Relaxed structures: CF on PtTe2

In the stack, the two sheets are strained by up to about 3% to share a cell.

The stack (C14F14Pt3Te6), relaxed in r2SCAN+rVV10:
37
Lattice="6.8371 0 0 -3.4185 5.9211 0 0 0 23.3406" pbc="T T F"
Te 2.279 0 6.994
Te -1.14 1.974 6.994
Te 2.279 3.947 6.994
Pt 0 0 8.404
Pt 3.419 1.974 8.405
Pt 0 3.947 8.404
Te 1.139 1.974 9.816
Te -2.279 3.948 9.815
Te 1.14 5.92 9.815
F 4.216 0.735 13.104
F -0.179 1.579 13.102
F 2.264 2.426 13.103
F 4.705 3.27 13.105
F 0.31 4.117 13.101
F 2.752 4.964 13.101
F -1.643 5.809 13.101
C 4.217 0.735 14.484
C -0.179 1.58 14.482
C 2.264 2.426 14.483
C 4.705 3.271 14.484
C 0.31 4.117 14.481
C 2.752 4.963 14.481
C -1.643 5.809 14.481
C 0.31 0.17 14.963
C 2.752 1.016 14.964
C 5.194 1.862 14.965
C 0.798 2.708 14.963
C 3.24 3.553 14.964
C -1.155 4.399 14.963
C 1.287 5.245 14.963
F 0.311 0.17 16.34
F 2.751 1.016 16.341
F 5.194 1.861 16.342
F 0.798 2.708 16.341
F 3.239 3.554 16.341
F -1.155 4.4 16.341
F 1.287 5.244 16.34
